Relaxed structures from a DFT study of interstitial H near the interface of Hf0.5Zr0.5O2/SiO2 on Si(001)

They can include metastable forms and reference structures, such as a clean host or a free molecule. Learned potentials proposed many of the starting structures, and made any amorphous part.

A periodic cell (H5Hf17O130Si122Zr16, charge +1), relaxed in r2SCAN:
290
Lattice="10.8885 0 0 0 10.8885 0 1.0861 -0.355 38.0228" pbc="T T T"
O 2.864 2.751 0.126
O 8.33 8.133 0.179
Si 4.039 3.879 0.296
Si 9.468 9.294 0.273
Si 1.603 1.758 0.433
Si 2.013 7.073 0.4
Si 4.11 9.408 0.421
Si 7.21 6.999 0.503
Si 7.518 1.828 0.599
Si 9.191 3.602 0.616
Si 2.836 0.073 1.619
Si 0.248 8.175 1.553
Si 8.493 0.042 1.727
Si 5.678 2.809 1.668
Si 3.039 5.484 1.734
Si 5.642 8.221 1.747
Si 8.317 5.412 1.802
Si 0.113 2.791 1.864
Si 4.278 1.4 2.985
Si 9.792 6.818 3.006
Si 1.54 9.555 3.007
Si 1.571 4.181 3.083
Si 4.356 6.827 3.136
Si 7.042 9.595 3.056
Si 9.796 1.317 3.203
Si 6.937 4.131 3.168
Si 5.638 0.049 4.391
Si 8.358 2.729 4.446
Si 2.937 2.759 4.386
Si 0.223 5.514 4.449
Si 2.922 8.211 4.392
Si 8.412 8.188 4.378
Si 0.268 -0.029 4.503
Si 5.656 5.491 4.545
Si 1.617 1.393 5.799
Si 6.991 1.385 5.788
Si 4.261 4.102 5.809
Si 9.742 4.112 5.782
Si 1.578 6.868 5.79
Si 7.068 6.859 5.815
Si 9.744 9.519 5.803
Si 4.294 9.563 5.771
Si 8.37 0.018 7.12
Si 0.222 2.749 7.14
Si 5.646 2.75 7.146
Si 2.919 5.492 7.141
Si 5.67 8.212 7.146
Si 2.961 0.037 7.169
Si 8.402 5.469 7.172
Si 0.215 8.18 7.171
Si 4.325 1.397 8.532
Si 9.726 1.38 8.484
Si 1.572 4.134 8.499
Si 7.008 4.101 8.506
Si 4.303 6.827 8.5
Si 9.755 6.827 8.545
Si 1.579 9.547 8.508
Si 7.037 9.567 8.511
Si 11.064 -0.003 9.838
Si 2.964 2.802 9.843
Si 5.703 0.042 9.878
Si 8.355 2.724 9.859
Si 5.657 5.463 9.87
Si 11.108 5.461 9.893
Si 2.958 8.196 9.865
Si 8.377 8.196 9.885
Si 1.572 1.397 11.081
Si 9.694 4.101 11.202
Si 1.593 6.836 11.229
Si 6.999 6.835 11.23
Si 4.363 9.55 11.206
Si 7.037 1.375 11.296
Si 4.326 4.12 11.281
Si 9.714 9.554 11.277
Si 2.976 0.1 12.409
Si 11.069 2.671 12.44
Si 2.973 5.527 12.614
Si 8.351 5.48 12.581
Si 5.689 8.195 12.641
Si 11.117 8.189 12.59
Si 8.337 -0.023 12.708
Si 5.686 2.742 12.666
Si 1.536 4.053 13.721
Si 1.679 9.621 13.755
Si 4.29 1.321 13.941
Si 9.797 1.34 13.938
Si 9.741 6.83 13.946
Si 7.026 4.137 14.031
Si 4.264 6.925 14.056
Si 7.007 9.498 14.167
Si 2.632 2.523 15.068
Si 10.949 5.197 15.084
Si 0.569 0.197 15.174
Si 8.742 2.99 15.19
Si 3.288 8.776 15.226
Si 5.863 5.773 15.319
Si 5.098 10.41 15.257
Si 8.24 7.861 15.468
O 1.578 1.401 15.636
O 9.858 4.099 15.708
O 7.063 6.777 15.791
H 0.853 5.826 16.166
O 3.074 3.341 16.408
O 8.172 2.217 16.518
O 11.204 10.252 16.575
H 5.368 -0.046 16.66
O 5.13 5.394 16.73
O 2.49 8.636 16.692
O 8.906 8.121 16.964
Si 1.287 9.353 17.53
Si 2.59 3.39 17.945
Si 7.862 2.72 18.016
O 6.463 3.533 17.961
O 10.019 5.923 17.985
O 1.063 3.979 18.065
Si 5.304 4.645 18.134
Si 9.785 7.516 18.189
O 11.225 8.249 18.241
O 9.218 3.482 18.532
O 2.67 1.906 18.565
Si 10.5 4.504 18.617
O 3.814 4.217 18.652
O 1.978 10.248 18.695
O 7.493 1.478 18.961
O 5.924 5.582 19.313
Si 2.063 0.757 19.499
O 9.009 7.738 19.637
O 11.446 1.259 19.882
O 6.663 10.068 19.983
O 10.747 4.766 20.197
Si 7.536 0.538 20.251
O 9.122 0.228 20.49
Si 6.366 5.192 20.817
O 2.93 0.587 20.856
Si 10.398 1.015 21.057
O 7.824 4.572 21.117
Si 9.203 7.999 21.224
Hf 5.991 8.784 21.29
O 5.29 4.139 21.468
O 6.337 6.66 21.534
O 7.057 1.222 21.632
O 10.372 8.968 21.592
O 3.262 5.74 21.711
Zr 9.746 4.47 21.798
O 10.042 2.401 21.901
O 4.143 8.223 21.953
O 7.848 8.568 22.04
O 9.356 6.605 22.104
O 2.834 3.135 22.18
Si 3.891 4.339 22.216
O 1.544 7.662 22.198
O 11.084 0.287 22.346
Si 3.015 7.161 22.417
O 5.414 10.249 22.572
Hf 3.128 1.031 22.753
Zr 0.69 9.22 23.143
O 11.309 4.793 23.17
Zr 7.59 6.619 23.338
O 2.59 9.966 23.309
Hf 6.574 0.835 23.508
O 4.879 1.911 23.565
O 1.611 1.806 23.787
Hf 10.447 1.532 23.948
O 3.854 4.546 23.889
O 6.471 4.99 23.873
O 8.417 1.935 24.006
O 8.868 4.848 23.959
O 3.334 7.162 24.094
O 5.872 7.577 24.1
Zr 4.446 9.178 24.145
Hf 1.845 3.816 24.201
O 11.465 7.824 24.728
Zr 10.429 6.007 24.774
O 8.704 7.428 24.839
O 10.63 10.623 24.781
O 6.264 10.131 24.884
Zr 7.536 3.576 25.021
Hf 5.027 5.904 25.01
O 3.735 0.305 25.13
O 10.976 3.061 25.286
O 6.571 1.664 25.535
O 1.395 5.459 25.507
Zr 4.519 2.191 25.727
O 2.691 3.017 25.963
O 5.609 4.004 25.994
Hf 2.14 7.313 26.053
O 3.707 8.746 26.076
O 6.644 6.316 26.421
O 3.79 6.055 26.582
O 8.638 9.716 26.574
Zr 6.87 -0.215 26.741
O 9.764 5.982 26.661
Hf 8.311 7.562 26.84
Hf 10.544 10.417 26.832
O 1.462 0.766 26.926
O 8.007 3.709 26.947
O 1.282 9.106 26.941
Zr 3.049 10.462 26.971
O 9.926 1.441 27.113
Hf 0.897 2.696 27.177
O 4.702 0.935 27.413
O 6.458 8.897 27.649
H 5.134 6.99 27.821
Zr 6.561 4.835 27.893
O 1.819 6.81 28.073
O 9.949 7.903 28.116
O 7.265 1.138 28.238
O 10.377 3.905 28.262
O 2.194 3.721 28.399
Hf 8.892 2.469 28.489
Zr 3.266 5.393 28.533
O 4.901 3.781 28.574
O 8.011 6.143 28.616
Hf 9.955 5.852 28.842
O 5.13 6.688 28.753
O 10.605 10.308 28.934
O 2.831 9.686 28.959
Zr 11.716 8.497 29.058
Zr 5.596 1.892 29.289
O 0.875 1.849 29.459
O 7.305 3.449 29.468
Hf 5.834 8.617 29.56
O 5.422 10.606 29.84
O 3.693 1.518 29.948
O 11.072 6.935 30.211
Hf 2.31 2.945 30.315
O 9.235 1.847 30.369
O 2.917 5.106 30.437
O 7.454 8.293 30.471
Hf 3.527 10.401 30.647
Zr 10.867 0.464 30.681
O 9.552 4.679 30.811
O 4.436 8.554 31.015
O 0.968 9.372 30.971
O 5.833 2.517 31.334
Zr 7.917 3.253 31.516
O 1.963 0.882 31.703
O 1.04 3.707 31.751
O 3.491 3.373 32.15
Si 10.568 4.534 32.055
O 7.059 4.963 32.145
Si 7.749 8.428 32.062
O 2.419 7.228 32.34
O 9.205 7.856 32.306
Hf 11.197 7.884 32.256
O 9.883 0.107 32.407
O 7.474 9.965 32.451
Si 4.823 2.605 32.617
Zr 2.528 5.192 32.587
O 7.799 1.716 32.738
O 11.231 5.841 32.722
O 6.521 7.608 32.834
O 3.168 9.852 32.806
O 4.259 1.117 32.984
Si 8.411 0.262 33.062
Si 2.739 0.496 33.116
O 4.736 5.978 33.053
Hf 4.064 7.981 33.076
O 9.742 3.628 33.155
Si 6.386 5.963 33.191
O 5.431 3.338 33.936
O 11.213 8.747 34.025
O 1.905 0.81 34.419
O 2.438 5.242 34.53
O 7.204 5.855 34.59
O 8.264 0.097 34.676
Si 9.976 3.474 34.829
O 3.408 7.653 34.914
O 11.505 2.921 35.147
O 8.774 2.55 35.342
O 9.257 7.506 35.316
O 3.477 2.575 35.402
O 9.648 4.955 35.367
Si 1.947 1.993 35.548
Si 5.106 2.83 35.479
Si 10.752 8.178 35.464
O 6.191 1.601 35.613
Si 8.493 6.097 35.571
Si 2.437 6.497 35.565
Si 7.804 1.282 35.681
O 11.814 7.011 35.822
O 5.438 3.847 36.704
O 10.813 9.266 36.69
O 1.862 1.306 37.005
O 2.869 5.921 37.012
O 7.867 6.032 37.061
O 8.155 0.829 37.172
H 5.84 9.622 37.227
H 10.749 3.655 37.299
O 4.115 7.915 37.962

A periodic cell (H5Hf17O130Si122Zr16, charge +1), relaxed in r2SCAN:
290
Lattice="10.8885 0 0 0 10.8885 0 1.0861 -0.355 38.0228" pbc="T T T"
O 2.859 2.738 0.117
O 8.324 8.119 0.175
Si 4.036 3.864 0.289
Si 9.463 9.279 0.27
Si 1.599 1.743 0.419
Si 2.006 7.058 0.396
Si 4.104 9.393 0.415
Si 7.208 6.98 0.499
Si 7.515 1.811 0.578
Si 9.186 3.588 0.604
Si 2.831 0.059 1.612
Si 0.243 8.159 1.551
Si 8.486 0.029 1.718
Si 5.676 2.791 1.656
Si 3.035 5.469 1.728
Si 5.637 8.204 1.74
Si 8.315 5.394 1.798
Si 0.108 2.775 1.852
Si 4.273 1.386 2.978
Si 9.787 6.804 3.003
Si 1.534 9.543 3.003
Si 7.035 9.581 3.049
Si 1.564 4.166 3.076
Si 4.35 6.814 3.132
Si 9.789 1.305 3.194
Si 6.931 4.114 3.16
Si 5.631 0.036 4.386
Si 2.931 2.746 4.38
Si 8.353 2.715 4.442
Si 0.217 5.499 4.445
Si 2.917 8.198 4.388
Si 8.405 8.175 4.373
Si 0.26 -0.041 4.497
Si 5.65 5.476 4.538
Si 1.609 1.381 5.795
Si 6.984 1.372 5.785
Si 4.254 4.09 5.805
Si 9.735 4.1 5.779
Si 7.061 6.846 5.811
Si 1.572 6.855 5.787
Si 9.737 9.508 5.799
Si 4.287 9.552 5.768
Si 8.363 0.006 7.118
Si 0.215 2.737 7.138
Si 5.639 2.739 7.142
Si 2.912 5.48 7.139
Si 5.663 8.2 7.144
Si 2.953 0.026 7.166
Si 8.395 5.458 7.169
Si 0.207 8.168 7.168
Si 4.316 1.388 8.53
Si 9.718 1.369 8.483
Si 1.563 4.124 8.498
Si 7 4.091 8.504
Si 4.295 6.817 8.499
Si 9.746 6.817 8.543
Si 1.571 9.537 8.506
Si 7.029 9.556 8.51
Si 11.056 -0.013 9.838
Si 2.955 2.792 9.844
Si 5.694 0.033 9.876
Si 8.348 2.715 9.86
Si 5.649 5.454 9.87
Si 11.099 5.451 9.892
Si 2.95 8.187 9.864
Si 8.368 8.186 9.885
Si 1.562 1.388 11.083
Si 9.685 4.092 11.205
Si 1.584 6.828 11.229
Si 6.99 6.825 11.231
Si 4.353 9.544 11.205
Si 7.027 1.367 11.297
Si 4.317 4.112 11.282
Si 9.705 9.545 11.278
Si 2.966 0.092 12.412
Si 11.06 2.664 12.444
Si 2.963 5.519 12.615
Si 8.341 5.471 12.585
Si 5.679 8.191 12.639
Si 11.108 8.181 12.592
Si 8.329 -0.03 12.71
Si 5.677 2.735 12.669
Si 1.528 4.046 13.726
Si 1.667 9.615 13.761
Si 4.28 1.316 13.944
Si 9.784 1.334 13.944
Si 9.731 6.823 13.949
Si 7.014 4.13 14.039
Si 4.251 6.926 14.054
Si 6.996 9.491 14.168
Si 2.623 2.517 15.076
Si 10.938 5.191 15.087
Si 0.558 0.193 15.179
Si 8.731 2.983 15.202
Si 3.275 8.774 15.233
Si 5.848 5.775 15.316
Si 5.088 10.404 15.258
Si 8.23 7.855 15.47
O 1.569 1.396 15.641
O 9.848 4.093 15.714
O 7.053 6.771 15.795
H 0.843 5.819 16.169
O 3.066 3.331 16.42
O 8.169 2.213 16.537
O 11.193 10.252 16.582
H 5.362 -0.051 16.661
O 5.099 5.413 16.725
O 2.48 8.64 16.702
O 8.895 8.119 16.967
Si 1.277 9.358 17.541
O 6.471 3.58 17.942
Si 7.852 2.74 18.026
Si 2.587 3.388 17.958
O 10.014 5.927 17.989
O 1.06 3.98 18.08
Si 5.294 4.669 18.129
Si 9.774 7.518 18.195
O 11.212 8.256 18.253
O 9.216 3.486 18.545
O 2.672 1.91 18.59
Si 10.496 4.511 18.627
O 3.813 4.223 18.657
O 1.965 10.256 18.706
O 7.444 1.526 18.992
O 5.908 5.615 19.305
Si 2.062 0.759 19.521
O 8.992 7.736 19.642
O 11.449 1.27 19.907
O 6.644 10.096 19.993
O 10.737 4.783 20.206
Si 7.518 0.566 20.266
O 9.109 0.261 20.469
Si 6.353 5.223 20.807
O 2.929 0.575 20.877
Si 10.379 1.035 21.064
O 7.807 4.598 21.111
Si 9.184 8.012 21.227
Hf 5.973 8.811 21.296
O 5.276 4.166 21.452
O 6.32 6.681 21.539
O 10.346 8.991 21.587
O 7.056 1.226 21.664
O 3.224 5.758 21.661
Zr 9.725 4.483 21.8
O 10.022 2.42 21.907
O 4.12 8.242 21.92
O 7.83 8.584 22.047
O 2.824 3.126 22.137
O 9.341 6.625 22.122
Si 3.853 4.351 22.153
O 1.517 7.692 22.16
O 11.038 0.298 22.361
Si 2.984 7.182 22.373
O 5.395 10.273 22.593
Hf 3.143 1.043 22.77
Zr 0.67 9.238 23.136
O 11.302 4.808 23.156
Zr 7.572 6.645 23.348
O 2.573 9.976 23.311
Hf 6.574 0.851 23.544
O 4.89 1.947 23.6
O 1.602 1.812 23.768
O 3.821 4.56 23.826
O 6.47 5.026 23.918
Hf 10.433 1.548 23.962
O 8.408 1.945 24.029
O 8.859 4.858 23.963
O 3.296 7.17 24.052
O 5.826 7.587 24.092
Zr 4.422 9.19 24.138
Hf 1.828 3.816 24.187
O 11.444 7.837 24.709
Zr 10.427 6.017 24.758
O 10.618 10.642 24.796
Hf 4.927 5.89 24.938
O 8.672 7.431 24.867
O 6.261 10.146 24.915
O 3.725 0.329 25.119
Zr 7.523 3.59 25.055
O 10.988 3.08 25.285
O 1.387 5.471 25.488
O 6.574 1.685 25.575
Zr 4.532 2.206 25.77
O 2.707 3.038 25.937
O 5.595 4.065 26.015
Hf 2.122 7.321 26.053
O 3.694 8.75 26.056
O 3.76 6.067 26.541
O 6.516 6.479 26.452
O 8.643 9.756 26.63
O 9.824 6.041 26.67
Zr 6.817 -0.231 26.792
O 1.478 0.803 26.924
H 6.019 7.221 26.861
Hf 8.419 7.635 26.882
O 1.267 9.133 26.924
Hf 10.555 10.479 26.851
O 7.998 3.817 26.952
Zr 3.035 10.463 26.958
O 9.942 1.498 27.115
Hf 0.934 2.744 27.198
O 4.733 0.87 27.4
O 6.467 8.806 27.619
Zr 6.478 4.859 28.021
O 1.873 6.873 28.088
O 9.978 7.943 28.146
O 7.293 1.157 28.227
O 10.397 3.945 28.256
O 2.251 3.777 28.375
Hf 8.891 2.528 28.467
O 4.898 3.647 28.561
Zr 3.342 5.492 28.559
O 8.031 6.191 28.57
Hf 9.967 5.867 28.862
O 5.221 6.419 28.897
O 2.813 9.678 28.941
O 10.637 10.346 28.941
Zr 0.859 8.53 29.073
Zr 5.612 1.828 29.309
O 0.911 1.892 29.426
O 7.31 3.496 29.473
Hf 5.766 8.359 29.504
O 5.418 10.49 29.76
O 3.711 1.484 29.944
O 11.098 6.946 30.208
O 9.257 1.895 30.343
Hf 2.361 2.976 30.275
O 2.895 5.121 30.439
O 7.391 8.21 30.455
Hf 3.579 10.359 30.618
Zr 10.902 0.506 30.679
O 9.563 4.701 30.798
O 4.41 8.479 30.987
O 0.966 9.381 30.982
O 5.854 2.503 31.328
Zr 7.935 3.262 31.518
O 1.978 0.875 31.687
O 1.054 3.694 31.721
Si 10.588 4.526 32.033
Si 7.73 8.418 32.027
O 3.518 3.382 32.123
O 7.07 4.969 32.141
O 9.197 7.865 32.268
Hf 11.191 7.883 32.251
O 9.89 0.122 32.379
O 2.411 7.229 32.359
O 7.481 9.969 32.383
Si 4.839 2.608 32.608
Zr 2.533 5.19 32.577
O 7.809 1.714 32.722
O 11.237 5.832 32.711
O 3.216 9.851 32.785
O 6.521 7.615 32.852
Si 8.413 0.253 33.029
O 4.275 1.125 32.98
O 4.74 5.971 33.048
Si 2.76 0.492 33.09
O 9.754 3.618 33.128
Hf 4.067 7.972 33.081
Si 6.389 5.964 33.19
O 5.443 3.341 33.929
O 11.198 8.745 34.021
O 1.926 0.792 34.398
O 2.441 5.229 34.524
O 8.251 0.074 34.642
O 7.202 5.842 34.589
Si 9.985 3.455 34.805
O 3.413 7.638 34.917
O 11.513 2.902 35.123
O 8.787 2.523 35.31
O 9.648 4.932 35.348
O 9.258 7.487 35.311
O 3.485 2.564 35.389
Si 1.957 1.975 35.528
Si 5.113 2.821 35.467
Si 10.749 8.167 35.459
O 6.198 1.591 35.595
Si 8.497 6.077 35.565
Si 2.437 6.481 35.559
Si 7.809 1.262 35.653
O 11.815 7.002 35.81
O 5.442 3.832 36.699
O 10.809 9.251 36.688
O 1.866 1.291 36.987
O 2.861 5.905 37.009
O 8.163 0.813 37.146
O 7.876 6.006 37.057
H 5.834 9.606 37.221
H 10.745 3.644 37.287
O 4.108 7.9 37.958

A periodic cell (H5Hf17O130Si122Zr16, charge -1), relaxed in r2SCAN:
290
Lattice="10.8885 0 0 0 10.8885 0 1.0861 -0.355 38.0228" pbc="T T T"
O 2.866 2.713 0.167
O 8.329 8.096 0.234
Si 4.034 3.851 0.303
Si 9.466 9.258 0.284
Si 1.596 1.722 0.423
Si 2.011 7.033 0.378
Si 4.118 9.37 0.427
Si 7.208 6.955 0.518
Si 7.513 1.787 0.571
Si 9.191 3.562 0.612
Si 2.835 0.035 1.615
Si 0.254 8.131 1.55
Si 8.486 0.008 1.724
Si 5.682 2.77 1.661
Si 3.029 5.45 1.734
Si 8.319 5.363 1.81
Si 5.642 8.178 1.76
Si 0.108 2.746 1.866
Si 4.284 1.356 2.979
Si 9.801 6.771 3.004
Si 1.546 9.509 3.005
Si 1.571 4.135 3.082
Si 4.352 6.782 3.14
Si 7.046 9.553 3.058
Si 9.793 1.272 3.204
Si 6.941 4.08 3.171
Si 5.64 0.004 4.391
Si 2.942 2.712 4.381
Si 8.418 8.141 4.374
Si 2.924 8.165 4.397
Si 8.361 2.679 4.453
Si 5.657 5.442 4.543
Si 0.225 5.464 4.451
Si 0.269 10.81 4.498
Si 1.623 1.342 5.793
Si 6.996 1.331 5.792
Si 4.266 4.05 5.809
Si 9.749 4.061 5.785
Si 1.584 6.814 5.791
Si 7.075 6.807 5.811
Si 4.302 9.514 5.772
Si 9.752 9.465 5.802
Si 8.377 -0.041 7.121
Si 0.231 2.694 7.14
Si 5.652 2.697 7.146
Si 2.925 5.437 7.142
Si 5.679 8.159 7.145
Si 2.967 -0.014 7.167
Si 8.408 5.417 7.17
Si 0.221 8.124 7.171
Si 4.333 1.343 8.532
Si 9.737 1.319 8.481
Si 7.019 4.044 8.505
Si 1.581 4.075 8.502
Si 4.315 6.77 8.497
Si 9.764 6.767 8.546
Si 1.59 9.49 8.504
Si 7.048 9.506 8.516
Si 11.077 -0.064 9.836
Si 2.975 2.744 9.85
Si 5.713 -0.014 9.876
Si 8.368 2.663 9.855
Si 5.667 5.405 9.868
Si 11.115 5.398 9.896
Si 2.97 8.138 9.86
Si 8.388 8.13 9.89
Si 1.583 1.333 11.083
Si 9.705 4.029 11.206
Si 1.609 6.774 11.222
Si 7.013 6.761 11.235
Si 4.375 9.491 11.201
Si 7.051 1.317 11.294
Si 4.343 4.063 11.285
Si 9.734 9.487 11.274
Si 2.986 0.034 12.41
Si 11.083 2.602 12.447
Si 8.354 5.39 12.591
Si 2.988 5.473 12.614
Si 5.704 8.136 12.63
Si 11.136 8.119 12.588
Si 8.357 -0.087 12.696
Si 5.706 2.687 12.671
Si 1.559 3.989 13.715
Si 1.699 9.547 13.76
Si 4.309 1.26 13.929
Si 9.812 1.259 13.941
Si 9.758 6.743 13.927
Si 7.039 4.055 14.073
Si 4.286 6.876 14.051
Si 7.036 9.43 14.148
Si 2.655 2.462 15.068
Si 10.964 5.117 15.083
Si 0.587 0.118 15.182
Si 8.758 2.879 15.231
Si 3.333 8.74 15.229
Si 5.143 10.361 15.238
Si 5.867 5.72 15.331
Si 8.273 7.787 15.442
O 1.59 1.339 15.589
O 9.88 4.006 15.68
O 7.083 6.72 15.77
H 0.888 5.757 16.139
O 3.085 3.252 16.414
H 5.417 -0.092 16.637
O 8.246 2.074 16.559
O 11.257 10.202 16.59
O 5.084 5.389 16.716
O 2.581 8.655 16.703
O 8.99 8.065 16.888
Si 1.353 9.319 17.564
O 6.474 3.493 17.714
O 10.058 5.848 17.891
Si 7.846 2.675 18.023
Si 2.593 3.306 17.963
O 1.067 3.903 18.033
Si 5.319 4.569 18.091
Si 9.86 7.442 18.129
O 11.32 8.136 18.152
O 9.205 3.455 18.498
O 2.653 1.829 18.585
O 3.841 4.128 18.626
Si 10.508 4.451 18.61
O 1.982 10.207 18.751
O 7.36 1.574 19.071
O 6.004 5.433 19.254
O 9.1 7.697 19.539
Si 2.059 0.714 19.588
O 11.437 1.21 19.93
O 6.566 10.153 20.118
O 10.766 4.749 20.162
Si 7.471 0.581 20.35
O 9.076 0.29 20.428
Si 6.423 5.215 20.802
O 2.909 0.597 20.942
Si 10.344 1.017 21.084
O 7.881 4.595 21.112
Si 9.349 8.057 21.109
O 6.438 6.731 21.351
O 10.59 8.982 21.354
O 5.354 4.202 21.519
O 4.054 8.266 21.481
Hf 5.941 8.833 21.486
O 3.308 5.771 21.652
O 7.096 1.254 21.763
Zr 9.786 4.506 21.818
O 10.039 2.437 21.888
O 8.027 8.639 21.889
O 9.486 6.668 22.038
O 2.937 3.161 22.24
Si 3.945 4.415 22.259
Si 3.096 7.246 22.282
O 1.572 7.636 22.259
O 10.9 0.265 22.41
O 5.167 10.492 22.71
Hf 3.252 1.009 22.853
Zr 0.72 9.232 23.109
O 11.348 4.809 23.157
Zr 7.685 6.816 23.198
O 2.556 9.991 23.371
O 6.054 8.053 23.458
Hf 6.546 0.945 23.645
O 1.603 1.82 23.747
O 4.922 2.097 23.728
O 6.495 5.281 23.849
O 3.841 4.704 23.903
O 8.896 4.918 23.919
O 3.55 7.317 23.933
Hf 10.431 1.603 23.971
O 8.397 2.089 24.065
Hf 1.901 3.832 24.18
Zr 4.525 9.245 24.352
O 11.463 7.887 24.733
O 10.594 -0.169 24.84
Zr 10.45 6.051 24.752
O 8.716 7.512 24.811
Zr 7.512 3.755 25.026
Hf 5.044 6.106 25.021
O 6.328 10.229 24.98
O 3.744 0.425 25.2
O 11 3.142 25.286
O 1.401 5.52 25.486
H 5.273 7.925 25.544
O 6.591 1.76 25.673
Zr 4.571 2.318 25.89
O 5.6 4.166 25.93
O 2.695 3.076 25.966
Hf 2.057 7.373 26.131
O 3.44 8.888 26.119
O 6.738 6.344 26.372
O 3.719 6.126 26.559
O 8.613 9.786 26.633
O 9.815 6.084 26.66
Hf 8.309 7.631 26.822
Zr 6.817 -0.18 26.876
Hf 10.482 10.537 26.855
O 1.409 0.878 26.959
O 7.995 3.811 26.957
O 1.138 9.183 27.026
Zr 2.966 10.579 27.02
O 9.906 1.573 27.14
Hf 0.888 2.819 27.171
O 4.739 0.887 27.476
O 6.5 8.853 27.678
Zr 6.481 4.97 27.901
O 1.807 6.894 28.142
O 9.889 7.956 28.196
O 7.308 1.177 28.32
O 10.384 4.001 28.285
O 4.893 3.607 28.358
O 2.224 3.794 28.406
Hf 8.86 2.599 28.479
Zr 3.31 5.514 28.531
O 8.002 6.192 28.613
Hf 9.932 5.931 28.852
O 5.174 6.413 28.922
O 2.722 9.752 29.002
O 10.529 10.406 28.987
Zr 11.636 8.592 29.097
Zr 5.599 1.912 29.279
O 0.866 1.922 29.483
O 7.243 3.527 29.488
Hf 5.757 8.334 29.478
O 5.402 10.484 29.771
O 3.709 1.533 29.984
Hf 2.327 2.985 30.292
O 11.04 6.979 30.262
O 9.213 1.962 30.392
O 2.924 5.114 30.457
O 7.348 8.182 30.501
Hf 3.602 10.39 30.617
Zr 10.839 0.551 30.699
O 9.501 4.731 30.841
O 4.387 8.482 30.995
O 11.727 9.421 31.029
O 5.792 2.586 31.346
Zr 7.873 3.3 31.495
O 1.954 0.902 31.715
O 1.013 3.746 31.725
Si 10.537 4.551 32.054
Si 7.672 8.455 32.055
O 3.441 3.389 32.203
O 7.063 5.02 32.189
Hf 11.123 7.903 32.248
O 9.836 0.187 32.431
O 2.359 7.257 32.361
O 9.133 7.916 32.356
O 7.421 10.016 32.373
Zr 2.472 5.219 32.544
Si 4.795 2.646 32.63
O 7.73 1.765 32.758
O 11.18 5.852 32.754
O 3.212 9.877 32.804
O 6.471 7.666 32.914
Si 8.346 0.304 33.025
O 4.264 1.156 33.031
Hf 4.034 7.99 33.045
Si 2.748 0.515 33.095
O 4.712 5.992 33.066
O 9.745 3.618 33.167
Si 6.356 6.006 33.216
O 5.41 3.371 33.962
O 11.19 8.746 34.056
O 1.923 0.803 34.423
O 2.413 5.234 34.519
O 8.182 0.085 34.646
O 7.166 5.877 34.632
Si 9.965 3.457 34.818
O 3.392 7.657 34.923
O 11.489 2.903 35.177
O 8.779 2.521 35.362
O 9.619 4.926 35.392
O 9.25 7.485 35.373
Si 1.94 1.981 35.541
O 3.462 2.586 35.454
Si 5.087 2.845 35.481
Si 2.431 6.487 35.538
Si 10.748 8.157 35.474
O 6.171 1.62 35.649
Si 8.474 6.078 35.581
Si 7.778 1.271 35.659
O 11.814 7.003 35.867
O 5.42 3.846 36.731
O 10.797 9.243 36.719
O 1.855 1.284 37.009
O 2.873 5.896 36.996
O 7.861 5.997 37.088
O 8.139 0.792 37.155
H 5.86 9.583 37.242
H 10.771 3.639 37.313
O 4.125 7.877 37.981
